Relaxed structures: Fm-3m TaC(100) on Fm-3m CaO(100)

9 cells of TaC(100) on 8 of CaO(100), with [01-1] along [001]; the film is strained by +1.4% and +1.4% in the plane and −0.2% along its normal. The learned potential PET-MAD placed the film on the substrate, for up to three pairs of terminations. DFT then relaxed up to 6 Å on each side of the interface, with the rest of the substrate held and the rest of the film rigid, and the same atoms of each slab alone.

The interface (54 C, 64 Ca, 64 O and 54 Ta atoms), relaxed in r2SCAN+rVV10:
236
Lattice="6.7783 6.7783 0 -6.7783 6.7783 0 0 0 44.8" pbc="T T F"
Ca -1.694 5.081 6.93
Ca 1.696 5.081 6.93
Ca -5.083 8.47 6.93
Ca -1.694 8.47 6.93
Ca 1.696 8.47 6.93
Ca 5.085 8.47 6.93
Ca -1.694 11.859 6.93
Ca 1.696 11.859 6.93
O -0.001 3.386 6.961
O -3.39 6.775 6.961
O -0.001 6.775 6.961
O 3.389 6.775 6.961
O -3.39 10.165 6.961
O -0.001 10.165 6.961
O 3.389 10.165 6.961
O -0.001 13.554 6.961
O -1.695 1.694 9.306
O 1.694 1.694 9.306
Ca -3.388 3.388 9.296
Ca 0.001 3.388 9.296
O -5.085 5.084 9.306
O -1.695 5.084 9.306
O 1.694 5.084 9.306
O 5.083 5.084 9.306
Ca -6.778 6.777 9.296
Ca -3.389 6.777 9.296
Ca 0.001 6.777 9.296
Ca 3.39 6.777 9.296
O -1.695 8.473 9.306
O 1.694 8.473 9.306
Ca -3.388 10.166 9.296
Ca 0.001 10.166 9.296
O 0 0 11.687
Ca -1.695 1.695 11.687
Ca 1.695 1.695 11.687
O -3.389 3.389 11.687
O 0 3.389 11.687
O 3.389 3.389 11.687
Ca -5.084 5.084 11.687
Ca -1.695 5.084 11.687
Ca 1.695 5.084 11.687
Ca 5.084 5.084 11.687
O -3.389 6.778 11.687
O 0 6.778 11.687
O 3.389 6.778 11.687
Ca -1.695 8.473 11.687
Ca 1.695 8.473 11.687
O 0 10.168 11.687
Ca 0 0 14.084
O -1.695 1.695 14.084
O 1.695 1.695 14.084
Ca -3.389 3.389 14.084
Ca 0 3.389 14.084
Ca 3.389 3.389 14.084
O -5.084 5.084 14.084
O -1.695 5.084 14.084
O 1.695 5.084 14.084
O 5.084 5.084 14.084
Ca -3.389 6.778 14.084
Ca 0 6.778 14.084
Ca 3.389 6.778 14.084
O -1.695 8.473 14.084
O 1.695 8.473 14.084
Ca 0 10.168 14.084
O 0 0 16.48
Ca -1.695 1.695 16.48
Ca 1.695 1.695 16.48
O -3.389 3.389 16.48
O 0 3.389 16.48
O 3.389 3.389 16.48
Ca -5.084 5.084 16.48
Ca -1.695 5.084 16.48
Ca 1.695 5.084 16.48
Ca 5.084 5.084 16.48
O -3.389 6.778 16.48
O 0 6.778 16.48
O 3.389 6.778 16.48
Ca -1.695 8.473 16.48
Ca 1.695 8.473 16.48
O 0 10.168 16.48
Ca 0 0 18.877
O -1.695 1.695 18.877
O 1.695 1.695 18.877
Ca -3.389 3.389 18.877
Ca 0 3.389 18.877
Ca 3.389 3.389 18.877
O -5.084 5.084 18.877
O -1.695 5.084 18.877
O 1.695 5.084 18.877
O 5.084 5.084 18.877
Ca -3.389 6.778 18.877
Ca 0 6.778 18.877
Ca 3.389 6.778 18.877
O -1.695 8.473 18.877
O 1.695 8.473 18.877
Ca 0 10.168 18.877
Ca 1.695 8.473 21.167
Ca -1.671 1.694 21.284
Ca 1.695 1.695 21.26
O -0.013 3.402 21.25
O 3.403 3.402 21.251
Ca -5.083 5.106 21.284
Ca -1.694 5.083 21.262
Ca 1.695 5.061 21.284
Ca 5.084 5.084 21.262
O -3.375 6.765 21.251
O 0.039 6.817 21.321
O 3.351 6.816 21.32
O 6.766 6.765 21.251
Ca -1.717 8.473 21.284
O 0.039 10.129 21.322
O 3.351 10.129 21.321
O 1.695 1.695 23.505
O -1.694 5.083 23.548
O 5.084 5.084 23.548
O -1.68 1.694 23.582
O -5.083 5.097 23.585
O 1.696 5.07 23.582
O -1.707 8.473 23.585
Ca 0.008 0.007 23.688
Ca -3.332 3.445 23.683
Ca 0.008 3.382 23.688
Ca 3.383 3.382 23.687
Ca -0.055 6.722 23.683
Ca 3.446 6.722 23.683
Ca -3.396 6.785 23.687
Ca -0.056 10.224 23.683
O 1.702 8.468 24.437
Ta 1.705 8.465 26.411
C -0.557 3.949 26.643
C -2.809 6.2 26.644
C -5.072 8.463 26.621
C -2.809 10.727 26.644
C -0.557 12.979 26.643
C 1.706 6.203 26.674
C -0.555 8.464 26.674
C 3.967 8.464 26.674
C 1.706 10.725 26.673
Ta -0.566 1.685 26.855
Ta -2.8 3.957 26.89
Ta 1.706 3.957 26.855
Ta -5.072 6.191 26.854
Ta -0.565 6.192 26.89
Ta 3.978 6.192 26.889
Ta -2.8 8.464 26.854
Ta -0.566 10.736 26.891
C -0.591 1.685 28.913
C -2.794 3.963 28.925
C 1.706 3.982 28.913
C -5.072 6.167 28.913
C -0.571 6.186 28.925
C 3.984 6.186 28.925
C -2.775 8.464 28.913
C 1.706 8.464 28.859
C -0.572 10.742 28.926
Ta -0.485 3.877 28.981
Ta -2.88 6.272 28.98
Ta 1.706 6.313 28.974
Ta -5.072 8.463 28.969
Ta -0.444 8.463 28.974
Ta 3.857 8.464 28.974
Ta 1.707 10.615 28.974
Ta -2.88 10.656 28.981
Ta -0.485 13.05 28.981
Ta -0.545 1.687 31.111
Ta -2.82 3.937 31.118
Ta 1.705 3.938 31.111
Ta -5.072 6.211 31.111
Ta -0.545 6.213 31.118
Ta 3.959 6.209 31.117
Ta -2.819 8.462 31.111
Ta -0.547 10.72 31.118
C -0.558 3.95 31.165
C -2.807 6.199 31.165
C 1.707 6.195 31.169
C -5.071 8.464 31.17
C -0.562 8.465 31.169
Ta 1.707 8.463 31.158
C 3.976 8.463 31.169
C -2.808 10.727 31.165
C 1.706 10.732 31.169
C -0.558 12.979 31.165
C -0.553 1.685 33.359
C -2.812 3.944 33.359
Ta -0.553 3.944 33.359
C 1.707 3.944 33.359
C -5.072 6.204 33.359
Ta -2.812 6.204 33.359
C -0.553 6.204 33.359
Ta 1.707 6.204 33.359
C 3.966 6.204 33.359
Ta -5.072 8.463 33.359
C -2.812 8.463 33.359
Ta -0.553 8.463 33.359
C 1.707 8.463 33.359
Ta 3.966 8.463 33.359
Ta -2.812 10.722 33.359
C -0.553 10.722 33.359
Ta 1.707 10.722 33.359
Ta -0.553 12.982 33.359
Ta -0.553 1.684 35.525
Ta -2.812 3.943 35.525
Ta 1.706 3.943 35.525
Ta -5.072 6.203 35.525
Ta -0.553 6.203 35.525
Ta 3.966 6.203 35.525
Ta -2.812 8.462 35.525
Ta 1.706 8.462 35.525
Ta -0.553 10.722 35.525
C -0.555 3.943 35.598
C -2.814 6.202 35.598
C 1.705 6.202 35.598
C -5.074 8.462 35.598
C -0.555 8.462 35.598
C 3.964 8.462 35.598
C -2.814 10.721 35.598
C 1.705 10.721 35.598
C -0.555 12.981 35.598
Ta -0.551 3.946 37.649
Ta -2.81 6.205 37.649
Ta 1.709 6.205 37.649
Ta -5.069 8.465 37.649
Ta -0.551 8.465 37.649
Ta 3.968 8.465 37.649
Ta -2.81 10.724 37.649
Ta 1.709 10.724 37.649
Ta -0.55 12.984 37.649
C -0.551 1.684 37.861
C -2.81 3.944 37.861
C 1.709 3.944 37.861
C -5.07 6.203 37.861
C -0.551 6.203 37.861
C 3.968 6.203 37.861
C -2.81 8.463 37.861
C 1.709 8.463 37.861
C -0.551 10.722 37.861

The strained slab of Fm-3m TaC(100) alone (54 C and 54 Ta atoms), relaxed in r2SCAN+rVV10:
108
Lattice="6.7783 6.7783 0 -6.7783 6.7783 0 0 0 25.6" pbc="T T F"
C -0.55 3.943 7.216
C -2.81 6.203 7.216
C 1.709 6.203 7.216
C -5.069 8.462 7.216
C -0.55 8.462 7.216
C 3.968 8.462 7.216
C -2.81 10.722 7.216
C 1.709 10.722 7.216
C -0.55 12.981 7.216
Ta -0.55 1.684 7.411
Ta -2.81 3.943 7.411
Ta 1.709 3.943 7.411
Ta -5.069 6.203 7.411
Ta -0.55 6.203 7.411
Ta 3.968 6.203 7.411
Ta -2.81 8.462 7.411
Ta 1.709 8.462 7.411
Ta -0.551 10.722 7.411
C -0.551 1.684 9.467
C -2.81 3.943 9.467
Ta -0.55 3.943 9.533
C 1.709 3.943 9.467
C -5.07 6.203 9.467
Ta -2.81 6.203 9.533
C -0.551 6.203 9.467
Ta 1.709 6.203 9.533
C 3.968 6.203 9.467
Ta -5.069 8.462 9.533
C -2.81 8.462 9.467
Ta -0.55 8.462 9.533
C 1.709 8.462 9.467
Ta 3.968 8.462 9.533
Ta -2.81 10.722 9.533
C -0.551 10.722 9.467
Ta 1.709 10.722 9.533
Ta -0.55 12.981 9.533
Ta -0.549 1.687 11.664
Ta -2.809 3.946 11.664
C -0.549 3.946 11.712
Ta 1.71 3.946 11.664
Ta -5.068 6.206 11.664
C -2.809 6.206 11.712
Ta -0.549 6.206 11.664
C 1.71 6.206 11.712
Ta 3.97 6.206 11.664
C -5.068 8.465 11.712
Ta -2.809 8.465 11.664
C -0.549 8.465 11.712
Ta 1.71 8.465 11.664
C 3.97 8.465 11.712
C -2.809 10.725 11.712
Ta -0.549 10.725 11.664
C 1.71 10.725 11.712
C -0.549 12.984 11.712
C -0.55 1.684 13.905
C -2.81 3.943 13.905
Ta -0.55 3.943 13.905
C 1.709 3.943 13.905
C -5.069 6.203 13.905
Ta -2.81 6.203 13.905
C -0.55 6.203 13.905
Ta 1.709 6.203 13.905
C 3.969 6.203 13.905
Ta -5.069 8.462 13.905
C -2.81 8.462 13.905
Ta -0.55 8.462 13.905
C 1.709 8.462 13.905
Ta 3.968 8.462 13.905
Ta -2.81 10.722 13.905
C -0.55 10.722 13.905
Ta 1.709 10.722 13.905
Ta -0.55 12.981 13.905
Ta -0.551 1.683 16.072
Ta -2.81 3.943 16.072
C -0.552 3.942 16.144
Ta 1.709 3.943 16.072
Ta -5.069 6.202 16.072
C -2.812 6.202 16.144
Ta -0.551 6.202 16.072
C 1.707 6.202 16.144
Ta 3.968 6.202 16.072
C -5.071 8.461 16.144
Ta -2.81 8.462 16.072
C -0.552 8.461 16.144
Ta 1.709 8.462 16.072
C 3.967 8.461 16.144
C -2.812 10.721 16.144
Ta -0.551 10.721 16.072
C 1.707 10.721 16.144
C -0.552 12.98 16.144
Ta -0.548 3.946 18.195
Ta -2.808 6.205 18.195
Ta 1.711 6.205 18.195
Ta -5.067 8.464 18.195
Ta -0.548 8.464 18.195
Ta 3.971 8.464 18.195
Ta -2.808 10.724 18.195
Ta 1.711 10.724 18.195
Ta -0.548 12.983 18.195
C -0.548 1.684 18.407
C -2.808 3.943 18.407
C 1.711 3.943 18.407
C -5.067 6.203 18.407
C -0.548 6.203 18.407
C 3.97 6.203 18.407
C -2.808 8.462 18.407
C 1.711 8.462 18.407
C -0.548 10.722 18.407
